Relaxed point defects in InTa3O9 (P21/m)

Each is one defect in a periodic cell, named by the atoms that it adds and removes. Nearby atoms may have rearranged, and its site needn't be the most stable one. Unless it was free, the lattice is the bulk crystal's, which may come from another functional.

F in place of one O atom (FIn8O71Ta24, atomic moments summing to 0.8 μB), loosely relaxed in r2SCAN:
104
Lattice="-0.3054 7.3931 8.2737 0.3054 7.3931 -8.2737 -10.2526 7.3931 -0.0216" pbc="T T T"
O -8.297 14.354 -7.276
O -0.527 7.906 -6.475
O -5.632 10.6 -6.494
Ta -2.242 7.324 -5.772
Ta -2.192 11.144 -5.771
Ta -7.338 11.159 -5.772
Ta -7.318 14.734 -5.768
O -2.884 9.228 -5.671
O -6.574 12.958 -5.381
In -9.952 16.542 -4.691
In -4.809 9.272 -4.642
O -3.648 6.982 -4.38
O -3.658 11.441 -4.4
O -8.779 11.507 -4.384
O -8.797 14.434 -4.393
O -1.175 7.756 -3.898
O -6.286 10.732 -3.907
O -1.15 10.653 -3.92
O -6.311 15.209 -3.911
In -0.011 5.561 -3.654
In -5.119 12.921 -3.653
O -3.371 9.232 -2.901
O -8.479 9.274 -2.906
O -8.492 16.675 -2.939
O -1.931 5.544 -2.618
Ta -2.554 11.018 -2.561
O -2.075 12.944 -2.604
O -7.066 12.971 -2.639
Ta -2.614 7.455 -2.512
Ta -7.727 11.061 -2.521
Ta -7.742 14.869 -2.524
O -4.307 6.861 -1.796
O -9.419 11.626 -1.781
O -4.306 11.597 -1.844
O -9.436 14.294 -1.799
O -4.352 14.292 -1.792
O -9.364 18.974 -1.744
O -1.633 3.256 -0.986
O -1.656 7.842 -0.988
O -6.758 7.868 -1.012
O -1.633 10.646 -1.012
O -6.767 10.663 -1.003
O -6.804 15.248 -0.988
O -6.752 18.005 -0.979
O -4.543 9.239 -0.236
O -9.688 9.255 -0.188
O -9.688 16.634 -0.188
O -4.562 16.625 -0.195
Ta -5.041 11.086 -0.114
Ta -5.074 3.684 0.013
Ta -10.246 7.408 -0.011
Ta -5.133 7.371 -0.015
Ta -0.004 7.403 0.011
Ta -10.233 11.111 -0.009
Ta -5.148 14.762 -0.007
Ta -10.25 18.495 -0.007
O -5.704 5.539 0.182
O -0.573 5.55 0.219
O -5.693 12.923 0.189
O -0.57 12.944 0.198
O -3.435 4.133 0.951
O -3.472 6.961 0.953
O -8.571 11.543 0.981
O -3.447 11.545 0.961
O -8.604 14.347 0.98
O -3.479 14.327 0.966
O -8.598 18.952 0.984
O -5.875 10.558 1.72
O -0.788 3.196 1.806
O -5.946 7.916 1.759
O -0.836 7.902 1.798
O -0.822 10.573 1.796
O -5.938 15.307 1.776
Ta -7.498 11.099 2.412
Ta -2.546 7.342 2.501
Ta -2.526 11.147 2.509
Ta -7.635 14.738 2.496
O -8.304 9.275 2.604
O -3.211 9.254 2.615
O -8.295 16.663 2.595
O -1.872 5.552 2.868
O -6.913 12.928 2.89
O -1.766 12.933 2.89
In -10.244 16.638 3.612
In -5.098 9.22 3.69
F -9.05 11.463 3.837
O -4.007 7.037 3.896
O -3.963 11.481 3.899
O -9.047 14.499 3.884
O -6.605 10.714 4.336
O -1.509 7.803 4.379
O -1.47 10.696 4.372
O -6.555 15.187 4.363
In -5.435 12.945 4.624
In -0.371 5.706 4.667
O -3.685 9.259 5.399
O -7.387 12.937 5.618
Ta -8.022 14.883 5.736
Ta -2.944 7.463 5.777
Ta -7.996 11.031 5.814
Ta -2.895 11.042 5.766
O -4.602 11.599 6.492
O -9.687 14.322 6.528
O -1.959 7.837 7.284

F in place of one O atom (FIn8O71Ta24, charge +1), loosely relaxed in HSE06:
104
Lattice="-0.3054 7.3931 8.2737 0.3054 7.3931 -8.2737 -10.2526 7.3931 -0.0216" pbc="T T T"
O -8.331 14.328 -7.277
O -0.538 7.908 -6.532
O -5.669 10.586 -6.521
Ta -2.215 7.341 -5.77
Ta -7.345 11.139 -5.781
Ta -2.215 11.141 -5.77
Ta -7.349 14.729 -5.771
O -2.897 9.241 -5.64
O -6.618 12.935 -5.401
In -4.817 9.241 -4.63
In -9.939 16.634 -4.618
O -3.645 7.001 -4.367
O -8.783 11.477 -4.382
O -3.646 11.48 -4.367
O -8.784 14.396 -4.368
O -1.161 7.78 -3.928
O -6.297 10.696 -3.936
O -1.161 10.703 -3.928
O -6.298 15.176 -3.931
In -0.006 5.539 -3.684
In -5.128 12.936 -3.673
O -8.472 9.241 -2.902
O -3.329 9.241 -2.902
O -8.472 16.634 -2.892
O -7.047 12.937 -2.661
O -1.907 5.545 -2.642
O -1.908 12.937 -2.642
Ta -2.596 7.449 -2.527
Ta -7.725 11.037 -2.538
Ta -2.597 11.033 -2.528
Ta -7.726 14.838 -2.526
O -4.266 6.891 -1.777
O -9.406 11.602 -1.774
O -4.268 11.591 -1.778
O -4.271 14.282 -1.781
O -9.401 18.98 -1.75
O -9.4 14.287 -1.749
O -1.616 3.249 -1.02
O -6.767 7.82 -1.025
O -1.596 7.859 -1.029
O -1.597 10.623 -1.03
O -6.766 10.66 -1.026
O -6.762 15.219 -1.02
O -6.762 18.049 -1.022
O -9.633 9.24 -0.223
O -4.582 9.241 -0.2
F -9.653 16.636 -0.215
O -4.574 16.634 -0.201
Ta -5.121 3.696 -0.014
Ta -0.058 7.243 0.015
Ta -10.234 7.443 -0.03
Ta -5.128 7.393 -0.013
Ta -10.233 11.034 -0.031
Ta -5.128 11.089 -0.013
Ta -0.058 11.237 0.014
Ta -5.12 14.786 -0.014
O -5.67 5.544 0.174
O -0.615 5.517 0.198
O -5.671 12.938 0.175
O -0.614 12.964 0.197
O -3.482 4.128 0.994
O -3.481 6.965 0.991
O -8.637 11.547 0.997
O -3.483 11.518 0.993
O -8.636 14.39 0.973
O -3.481 14.355 0.994
O -8.637 18.88 0.974
O -0.844 3.18 1.742
O -0.849 7.903 1.732
O -0.851 10.579 1.73
O -5.98 7.894 1.755
O -5.981 10.588 1.753
O -5.973 15.29 1.754
Ta -2.532 7.342 2.509
Ta -7.654 11.145 2.501
Ta -2.532 11.141 2.509
Ta -7.649 14.735 2.493
O -8.341 9.241 2.619
O -3.208 9.241 2.634
O -8.335 16.634 2.625
O -1.78 5.547 2.871
O -6.924 12.941 2.873
O -1.779 12.935 2.872
In -5.131 9.241 3.646
In -10.243 16.632 3.65
O -3.954 6.995 3.905
O -9.089 11.478 3.906
O -3.954 11.486 3.906
O -9.088 14.399 3.892
O -1.47 7.782 4.343
O -6.604 10.697 4.342
O -1.469 10.699 4.342
O -6.602 15.178 4.339
In -0.312 5.549 4.59
In -5.433 12.942 4.602
O -3.638 9.241 5.367
O -7.352 12.937 5.613
Ta -2.904 7.448 5.749
Ta -8.031 11.037 5.746
Ta -2.905 11.034 5.748
Ta -8.032 14.839 5.736
O -4.577 11.594 6.492
O -9.711 14.272 6.5
O -1.921 7.84 7.254

F in place of one O atom (FIn8O71Ta24, atomic moments summing to 0.8 μB), loosely relaxed in HSE06:
104
Lattice="-0.3054 7.3931 8.2737 0.3054 7.3931 -8.2737 -10.2526 7.3931 -0.0216" pbc="T T T"
O -8.332 14.327 -7.28
O -0.536 7.907 -6.533
O -5.663 10.591 -6.52
Ta -2.211 7.34 -5.768
Ta -7.345 11.139 -5.776
Ta -2.212 11.142 -5.768
Ta -7.35 14.727 -5.771
O -2.89 9.241 -5.644
O -6.617 12.936 -5.397
In -4.814 9.241 -4.638
In -9.939 16.634 -4.621
O -3.635 7.001 -4.367
O -8.777 11.488 -4.379
O -3.636 11.48 -4.366
O -8.784 14.393 -4.367
O -1.159 7.786 -3.928
O -6.295 10.692 -3.937
O -1.159 10.696 -3.928
O -6.308 15.185 -3.932
In -0.005 5.538 -3.678
In -5.128 12.932 -3.668
O -8.467 9.241 -2.907
O -3.329 9.241 -2.906
O -8.478 16.634 -2.894
O -7.052 12.938 -2.658
O -1.908 5.546 -2.639
O -1.909 12.936 -2.639
Ta -2.595 7.45 -2.529
Ta -7.723 11.034 -2.541
Ta -2.596 11.032 -2.529
Ta -7.728 14.837 -2.529
O -4.269 6.893 -1.781
O -9.409 11.602 -1.781
O -4.27 11.589 -1.781
O -4.272 14.285 -1.78
O -9.402 14.293 -1.747
O -9.402 18.974 -1.748
O -1.613 3.248 -1.022
O -6.767 7.819 -1.022
O -1.6 7.86 -1.025
O -1.601 10.622 -1.024
O -6.767 10.661 -1.023
O -6.761 15.219 -1.021
O -6.761 18.048 -1.022
O -9.627 9.241 -0.22
O -4.58 9.241 -0.193
F -9.652 16.635 -0.21
O -4.573 16.634 -0.198
Ta -5.12 3.697 -0.014
Ta -0.062 7.245 0.02
Ta -10.231 7.445 -0.036
Ta -5.128 7.393 -0.013
Ta -10.231 11.036 -0.036
Ta -5.127 11.089 -0.013
Ta -0.063 11.237 0.019
Ta -5.119 14.785 -0.015
O -5.673 5.541 0.169
O -0.617 5.514 0.192
O -5.673 12.941 0.169
O -0.617 12.968 0.191
O -3.48 4.127 0.994
O -3.489 6.961 0.996
O -8.637 11.548 0.994
O -3.49 11.522 0.997
O -8.641 14.389 0.978
O -3.479 14.356 0.993
O -8.642 18.881 0.978
O -0.841 3.182 1.741
O -0.85 7.903 1.734
O -0.85 10.58 1.733
O -5.981 7.893 1.756
O -5.982 10.589 1.755
O -5.967 15.284 1.754
Ta -2.533 7.341 2.514
Ta -7.655 11.147 2.502
Ta -2.533 11.141 2.514
Ta -7.649 14.736 2.497
O -8.345 9.241 2.615
O -3.209 9.241 2.632
O -8.32 16.634 2.623
O -1.775 5.545 2.876
O -6.923 12.939 2.876
O -1.775 12.937 2.876
In -5.134 9.24 3.641
In -10.243 16.633 3.64
O -3.954 6.984 3.908
O -9.089 11.481 3.907
O -3.954 11.497 3.908
O -9.082 14.387 3.894
O -1.477 7.787 4.341
O -6.613 10.689 4.341
O -1.476 10.694 4.341
O -6.601 15.183 4.337
In -0.311 5.55 4.596
In -5.432 12.944 4.606
O -3.643 9.241 5.36
O -7.358 12.936 5.615
Ta -2.903 7.449 5.741
Ta -8.032 11.038 5.744
Ta -2.904 11.032 5.741
Ta -8.029 14.841 5.732
O -4.578 11.59 6.494
O -9.714 14.272 6.493
O -1.918 7.84 7.252

Hf in place of one In atom (HfIn7O72Ta24, charge +1), loosely relaxed in r2SCAN:
104
Lattice="-0.3054 7.3931 8.2737 0.3054 7.3931 -8.2737 -10.2526 7.3931 -0.0216" pbc="T T T"
O -8.281 14.332 -7.315
O -5.646 10.581 -6.508
O -0.464 7.944 -6.418
Ta -2.206 7.337 -5.779
Ta -7.343 11.146 -5.783
Ta -2.203 11.143 -5.777
Ta -7.335 14.727 -5.789
O -2.884 9.24 -5.675
O -6.605 12.945 -5.382
Hf -9.934 16.635 -4.702
In -4.811 9.242 -4.645
O -3.623 7.011 -4.386
O -8.782 11.481 -4.386
O -3.626 11.47 -4.385
O -8.853 14.481 -4.422
O -1.133 7.871 -3.904
O -1.135 10.606 -3.904
O -6.275 10.715 -3.914
O -6.333 15.208 -3.93
In 0.007 5.532 -3.652
In -5.126 12.921 -3.652
O -8.597 16.632 -2.976
O -8.476 9.241 -2.914
O -3.368 9.24 -2.909
O -7.087 12.957 -2.66
O -1.92 5.557 -2.64
O -1.919 12.923 -2.639
Ta -2.597 7.457 -2.52
Ta -7.722 11.031 -2.531
Ta -2.598 11.025 -2.519
Ta -7.748 14.851 -2.535
O -4.286 6.884 -1.791
O -9.42 11.591 -1.781
O -4.287 11.594 -1.79
O -9.435 14.26 -1.805
O -4.3 14.264 -1.794
O -9.435 19.004 -1.804
O -1.655 3.258 -0.974
O -6.766 7.827 -1.01
O -1.651 7.838 -0.99
O -6.766 10.649 -1.011
O -1.651 10.639 -0.991
O -6.784 15.241 -1.025
O -6.783 18.023 -1.024
O -9.696 9.239 -0.204
O -4.551 9.239 -0.202
O -9.687 16.632 -0.213
O -4.565 16.632 -0.216
Ta -10.239 7.388 -0.026
Ta -5.111 7.39 -0.011
Ta -0.003 7.391 0.007
Ta -10.24 11.095 -0.027
Ta -5.112 11.087 -0.01
Ta -0.006 11.092 0.005
Ta -5.127 14.783 -0.016
O -5.689 5.541 0.183
O -0.574 5.536 0.226
O -5.691 12.937 0.182
O -0.573 12.943 0.224
O -3.46 4.127 0.973
O -3.471 6.937 0.993
O -8.587 11.538 0.96
O -3.472 11.542 0.992
O -8.593 14.338 0.964
O -3.461 14.351 0.972
O -8.595 18.926 0.965
O -5.955 7.911 1.763
O -0.825 7.901 1.784
O -5.956 10.567 1.763
O -0.826 10.579 1.782
O -5.95 15.291 1.766
O -0.77 3.14 1.86
Ta -2.518 7.328 2.517
Ta -7.64 11.149 2.486
Ta -2.519 11.151 2.516
Ta -7.648 14.729 2.491
O -8.38 9.239 2.572
O -3.18 9.24 2.628
O -8.312 16.633 2.616
O -1.755 5.532 2.903
O -6.909 12.927 2.892
O -1.756 12.948 2.901
In -5.114 9.241 3.642
In -10.252 16.636 3.626
O -3.972 7.003 3.902
O -9.159 11.391 3.852
O -3.973 11.477 3.902
O -9.084 14.391 3.887
O -6.641 10.661 4.344
O -1.466 7.774 4.376
O -1.467 10.706 4.375
O -6.578 15.157 4.36
In -0.296 5.559 4.627
In -5.428 12.959 4.622
O -3.651 9.24 5.381
O -7.39 12.916 5.613
Ta -8.05 11.026 5.741
Ta -8.03 14.848 5.742
Ta -2.906 7.446 5.765
Ta -2.906 11.035 5.765
O -4.605 11.607 6.481
O -9.725 14.281 6.49
O -1.961 7.827 7.3
Ta -5.431 11.087 8.259

Hf in place of one In atom (HfIn7O72Ta24, charge +1), relaxed in HSE06:
104
Lattice="-0.3054 7.3931 8.2737 0.3054 7.3931 -8.2737 -10.2526 7.3931 -0.0216" pbc="T T T"
O -8.294 14.351 -7.298
O -5.665 10.589 -6.518
O -0.476 7.946 -6.415
Ta -2.206 7.344 -5.767
Ta -7.345 11.141 -5.779
Ta -2.205 11.137 -5.766
Ta -7.332 14.733 -5.787
O -2.897 9.24 -5.652
O -6.622 12.946 -5.387
Hf -9.934 16.635 -4.694
In -4.811 9.241 -4.628
O -3.624 7.007 -4.375
O -8.78 11.488 -4.375
O -3.626 11.472 -4.374
O -8.853 14.488 -4.417
O -1.135 7.872 -3.915
O -1.137 10.607 -3.915
O -6.279 10.713 -3.925
O -6.334 15.21 -3.942
In 0.005 5.538 -3.668
In -5.124 12.92 -3.664
O -8.583 16.633 -2.978
O -8.458 9.24 -2.911
O -3.347 9.239 -2.905
O -1.907 5.556 -2.657
O -1.907 12.924 -2.656
O -7.074 12.958 -2.68
Ta -2.589 7.454 -2.527
Ta -7.721 11.034 -2.535
Ta -2.591 11.028 -2.526
Ta -7.748 14.849 -2.541
O -4.267 6.89 -1.785
O -9.402 11.582 -1.769
O -4.267 11.588 -1.783
O -9.417 14.269 -1.793
O -4.282 14.274 -1.781
O -9.416 18.995 -1.793
O -1.643 3.276 -0.989
O -6.754 7.808 -1.029
O -1.639 7.821 -1.005
O -6.754 10.668 -1.029
O -1.639 10.656 -1.006
O -6.772 15.226 -1.043
O -6.772 18.038 -1.043
O -9.721 9.24 -0.192
O -4.572 9.239 -0.201
O -9.709 16.633 -0.204
O -4.588 16.632 -0.207
Ta -10.239 7.387 -0.026
Ta -5.11 7.389 -0.014
Ta -0.003 7.392 0.006
Ta -10.239 11.098 -0.027
Ta -5.111 11.088 -0.013
Ta -0.005 11.092 0.005
Ta -5.128 14.783 -0.016
O -5.668 5.54 0.175
O -0.552 5.536 0.221
O -5.669 12.938 0.175
O -0.552 12.943 0.22
O -3.47 4.106 0.993
O -3.482 6.954 1.007
O -8.6 11.522 0.977
O -3.483 11.526 1.007
O -8.606 14.356 0.982
O -3.47 14.373 0.991
O -8.607 18.909 0.983
O -5.969 7.902 1.749
O -5.969 10.577 1.75
O -0.844 7.892 1.773
O -0.845 10.588 1.773
O -5.97 15.282 1.755
O -0.781 3.141 1.86
Ta -2.522 7.334 2.521
Ta -7.637 11.142 2.488
Ta -2.523 11.146 2.521
Ta -7.65 14.733 2.495
O -8.386 9.24 2.588
O -3.197 9.24 2.645
O -8.327 16.633 2.637
O -1.776 5.532 2.896
O -6.926 12.927 2.887
O -1.776 12.949 2.895
In -10.256 16.635 3.639
In -5.114 9.24 3.66
O -3.969 6.999 3.914
O -9.159 11.385 3.857
O -3.971 11.481 3.914
O -9.084 14.384 3.899
O -6.642 10.659 4.332
O -6.582 15.159 4.35
O -1.468 7.775 4.365
O -1.47 10.705 4.364
In -0.3 5.552 4.609
In -5.428 12.959 4.611
O -3.632 9.24 5.387
O -7.379 12.913 5.594
Ta -8.051 11.026 5.733
Ta -8.029 14.841 5.738
Ta -2.904 7.442 5.762
Ta -2.904 11.039 5.762
O -4.587 11.597 6.494
O -9.709 14.289 6.503
O -1.95 7.808 7.286
Ta -5.432 11.087 8.259

Hf in place of one In atom (HfIn7O72Ta24, atomic moments summing to 0.9 μB), loosely relaxed in HSE06:
104
Lattice="-0.3054 7.3931 8.2737 0.3054 7.3931 -8.2737 -10.2526 7.3931 -0.0216" pbc="T T T"
Ta -4.822 11.089 -8.283
O -8.292 14.375 -7.341
O -5.668 10.6 -6.505
O -0.473 7.935 -6.424
Ta -2.197 7.34 -5.763
Ta -7.373 11.12 -5.798
Ta -2.18 11.128 -5.78
Ta -7.362 14.738 -5.804
O -2.874 9.227 -5.673
O -6.775 12.935 -5.448
In -4.803 9.238 -4.654
Hf -9.933 16.632 -4.692
O -3.62 7.007 -4.37
O -8.826 11.432 -4.394
O -3.567 11.388 -4.387
O -8.884 14.51 -4.428
O -6.377 15.227 -3.956
O -1.148 7.876 -3.905
O -1.099 10.605 -3.914
O -6.331 10.665 -3.944
In -5.126 12.932 -3.743
In 0.018 5.528 -3.64
O -8.601 16.639 -2.976
O -8.479 9.221 -2.903
O -3.356 9.231 -2.902
O -7.26 12.949 -2.679
O -1.914 12.928 -2.672
O -1.91 5.561 -2.646
Ta -7.755 14.837 -2.551
Ta -2.587 7.458 -2.515
Ta -7.722 11.03 -2.548
Ta -2.591 11.024 -2.541
O -4.268 6.885 -1.777
O -9.44 11.558 -1.786
O -9.461 14.293 -1.803
O -9.412 19.005 -1.802
O -4.207 11.548 -1.701
O -4.213 14.315 -1.702
O -6.758 15.203 -1.062
O -1.657 3.286 -0.971
O -6.744 7.805 -1.033
O -1.656 7.818 -0.983
O -1.611 10.631 -1.037
O -6.744 10.678 -1.045
O -6.767 18.03 -1.044
O -9.718 9.246 -0.196
O -4.588 9.23 -0.164
O -9.706 16.631 -0.208
O -4.603 16.638 -0.173
Ta -5.108 7.38 -0.005
Ta -10.227 11.104 -0.037
Ta -5.106 11.089 -0.007
Ta -0.016 11.097 -0.007
Ta -10.241 14.791 -0.027
Ta -5.119 14.776 -0.013
O -5.681 5.538 0.189
O -0.549 5.538 0.232
O -5.682 12.936 0.192
O -0.564 12.946 0.208
O -8.604 18.877 0.939
O -3.473 4.108 0.996
O -3.478 6.955 1.012
O -8.585 11.525 0.967
O -3.49 11.542 1.026
O -8.592 14.344 0.968
O -3.47 14.36 1.008
O -5.972 7.876 1.765
O -0.811 7.914 1.778
O -5.963 10.558 1.773
O -0.845 10.606 1.765
O -5.962 15.288 1.778
O -0.757 3.134 1.858
Ta -2.489 7.349 2.508
Ta -7.632 11.143 2.485
Ta -2.519 11.158 2.528
Ta -7.65 14.723 2.491
O -8.402 9.253 2.572
O -3.17 9.263 2.625
O -8.349 16.603 2.618
O -1.771 5.535 2.897
O -6.908 12.921 2.886
O -1.755 12.952 2.917
In -5.105 9.231 3.635
In -10.254 16.659 3.642
O -3.902 7.106 3.901
O -9.138 11.398 3.858
O -3.973 11.492 3.921
O -9.053 14.35 3.901
O -6.645 10.643 4.333
O -1.416 7.786 4.363
O -1.488 10.712 4.375
O -6.579 15.155 4.352
In -0.292 5.552 4.615
In -5.425 12.969 4.618
O -3.636 9.256 5.389
O -7.367 12.907 5.601
Ta -2.893 7.456 5.745
Ta -8.047 11.02 5.734
Ta -8.027 14.84 5.738
Ta -2.906 11.045 5.775
O -4.593 11.603 6.504
O -9.704 14.277 6.499
O -1.921 7.842 7.259
Ta -10.547 14.788 8.234

W in place of one Ta atom (In8O72Ta23W, charge -1, atomic moments summing to 1.8 μB), loosely relaxed in r2SCAN:
104
Lattice="-0.3054 7.3931 8.2737 0.3054 7.3931 -8.2737 -10.2526 7.3931 -0.0216" pbc="T T T"
O -8.295 14.347 -7.281
O -0.521 7.908 -6.478
O -5.647 10.572 -6.505
Ta -2.235 7.341 -5.777
Ta -7.34 11.149 -5.78
Ta -2.224 11.16 -5.764
Ta -7.325 14.737 -5.762
O -2.896 9.25 -5.657
O -6.594 12.929 -5.417
In -9.961 16.636 -4.656
In -4.828 9.234 -4.647
O -3.674 7.007 -4.383
O -8.785 11.463 -4.392
O -3.659 11.5 -4.377
O -8.78 14.376 -4.373
O -6.181 15.135 -3.957
O -1.19 7.798 -3.904
O -6.292 10.688 -3.926
O -1.178 10.698 -3.904
In -5.117 12.989 -3.673
In -0.007 5.546 -3.608
O -8.489 9.234 -2.918
O -3.381 9.25 -2.905
O -8.531 16.631 -2.933
O -7.053 12.929 -2.684
O -1.973 5.551 -2.62
O -1.915 12.934 -2.622
W -7.727 14.819 -2.6
Ta -2.613 7.46 -2.515
Ta -7.727 11.021 -2.537
Ta -2.614 11.037 -2.516
O -4.317 6.88 -1.796
O -9.417 11.592 -1.786
O -4.299 11.604 -1.777
O -9.494 14.264 -1.805
O -4.275 14.26 -1.793
O -9.438 19.001 -1.8
O -6.743 15.213 -1.076
O -1.652 3.254 -0.985
O -6.78 7.837 -1.002
O -1.674 7.842 -0.987
O -6.773 10.635 -1.012
O -1.659 10.643 -0.992
O -6.79 18.025 -0.997
O -9.684 9.247 -0.2
O -4.556 9.238 -0.205
O -9.689 16.649 -0.206
O -4.562 16.643 -0.2
Ta -10.212 14.783 -0.092
Ta -0.002 3.717 0.013
Ta -10.243 7.406 -0.01
Ta -5.123 7.38 -0.012
Ta -5.123 11.083 -0.013
Ta -0.003 11.106 -0.002
Ta -5.168 14.784 -0.027
Ta -5.13 18.471 -0.013
O -5.698 5.543 0.184
O -0.58 5.542 0.209
O -5.705 12.926 0.18
O -0.575 12.947 0.21
O -3.478 4.15 0.983
O -3.469 6.946 0.982
O -8.598 11.538 0.983
O -3.473 11.543 0.985
O -8.588 14.334 0.957
O -3.484 14.352 0.973
O -8.602 18.929 0.968
O -5.953 7.904 1.749
O -0.833 3.185 1.786
O -0.804 7.911 1.78
O -5.95 10.574 1.77
O -0.825 10.592 1.788
O -5.959 15.307 1.774
Ta -2.484 7.345 2.488
Ta -7.639 11.147 2.506
Ta -2.52 11.16 2.508
Ta -7.653 14.727 2.491
O -8.314 9.24 2.624
O -3.166 9.247 2.617
O -8.319 16.627 2.598
O -1.75 5.543 2.89
O -6.886 12.935 2.885
O -1.785 12.949 2.905
In -5.095 9.244 3.64
In -10.25 16.645 3.607
O -3.903 7.006 3.897
O -9.095 11.474 3.883
O -3.971 11.464 3.897
O -9.078 14.381 3.885
O -1.439 7.784 4.372
O -6.599 10.7 4.365
O -1.464 10.723 4.38
O -6.602 15.172 4.361
In -0.303 5.549 4.631
In -5.442 12.928 4.633
O -3.645 9.241 5.379
O -7.379 12.925 5.637
Ta -8.057 10.988 5.746
Ta -8.034 14.829 5.748
Ta -2.896 7.444 5.759
Ta -2.906 11.032 5.764
O -4.615 11.596 6.482
O -9.731 14.276 6.486
O -1.949 7.847 7.29

W in place of one Ta atom (In8O72Ta23W, atomic moments summing to 0.9 μB), loosely relaxed in r2SCAN:
104
Lattice="-0.3054 7.3931 8.2737 0.3054 7.3931 -8.2737 -10.2526 7.3931 -0.0216" pbc="T T T"
O -8.317 14.353 -7.262
O -0.51 7.917 -6.478
O -5.649 10.576 -6.508
Ta -2.204 7.341 -5.781
Ta -2.219 11.149 -5.762
Ta -7.338 11.154 -5.771
Ta -7.341 14.726 -5.771
O -2.89 9.243 -5.654
O -6.577 12.936 -5.381
In -9.943 16.627 -4.654
In -4.817 9.231 -4.634
O -3.653 7.01 -4.38
O -8.784 11.474 -4.384
O -3.656 11.479 -4.377
O -8.779 14.388 -4.37
O -1.164 7.78 -3.906
O -6.288 10.697 -3.914
O -1.162 10.701 -3.903
O -6.291 15.18 -3.903
In -0.007 5.546 -3.659
In -5.126 12.941 -3.646
O -8.488 9.242 -2.907
O -3.354 9.244 -2.898
O -8.493 16.634 -2.909
O -1.933 5.543 -2.628
O -7.062 12.935 -2.632
O -1.948 12.939 -2.638
Ta -2.606 7.45 -2.522
Ta -7.727 11.03 -2.528
Ta -2.604 11.035 -2.517
Ta -7.732 14.844 -2.527
O -4.299 6.885 -1.788
O -9.426 11.583 -1.785
O -4.3 11.601 -1.79
O -9.426 14.263 -1.788
O -4.315 14.273 -1.797
O -9.423 18.992 -1.794
O -1.655 3.233 -1.002
O -6.787 7.84 -0.992
O -1.64 7.846 -1
O -6.779 10.635 -1.002
O -1.646 10.671 -0.981
O -6.786 15.232 -0.994
O -6.78 18.035 -1.005
O -9.726 9.183 -0.207
O -4.556 9.243 -0.207
O -9.67 16.634 -0.219
O -4.559 16.635 -0.209
Ta -5.127 3.697 -0.011
Ta -0.014 3.687 -0.002
Ta -5.13 7.397 -0.005
Ta -0.006 7.367 0.002
Ta -5.127 11.09 -0.011
Ta -5.124 14.784 -0.018
W -0.009 14.768 0.002
Ta -10.227 18.442 -0.027
O -5.694 5.545 0.186
O -0.58 5.526 0.194
O -5.698 12.937 0.185
O -0.524 12.989 0.179
O -3.474 4.144 0.983
O -3.469 6.947 0.973
O -8.608 11.509 0.96
O -3.474 11.544 0.979
O -8.61 14.331 0.978
O -3.468 14.339 0.971
O -8.604 18.947 0.98
O -0.83 3.18 1.774
O -5.939 7.908 1.774
O -0.827 7.907 1.762
O -5.953 10.58 1.767
O -0.827 10.589 1.762
O -5.954 15.296 1.767
Ta -2.523 7.336 2.505
Ta -7.65 11.148 2.495
Ta -2.524 11.151 2.504
Ta -7.646 14.732 2.501
O -8.306 9.243 2.617
O -3.191 9.245 2.609
O -8.32 16.639 2.604
O -1.76 5.545 2.887
O -6.898 12.937 2.877
O -1.763 12.938 2.882
In -5.128 9.239 3.621
In -10.245 16.634 3.636
O -3.963 6.999 3.882
O -9.091 11.48 3.883
O -3.964 11.485 3.89
O -9.09 14.402 3.882
O -1.476 7.794 4.347
O -6.596 10.701 4.354
O -1.469 10.707 4.362
O -6.6 15.169 4.358
In -0.31 5.554 4.634
In -5.436 12.951 4.613
O -3.677 9.246 5.357
O -7.365 12.937 5.633
Ta -2.914 7.457 5.748
Ta -8.031 11.032 5.739
Ta -2.917 11.029 5.748
Ta -8.053 14.839 5.761
O -4.606 11.606 6.483
O -9.746 14.259 6.451
O -1.939 7.829 7.241
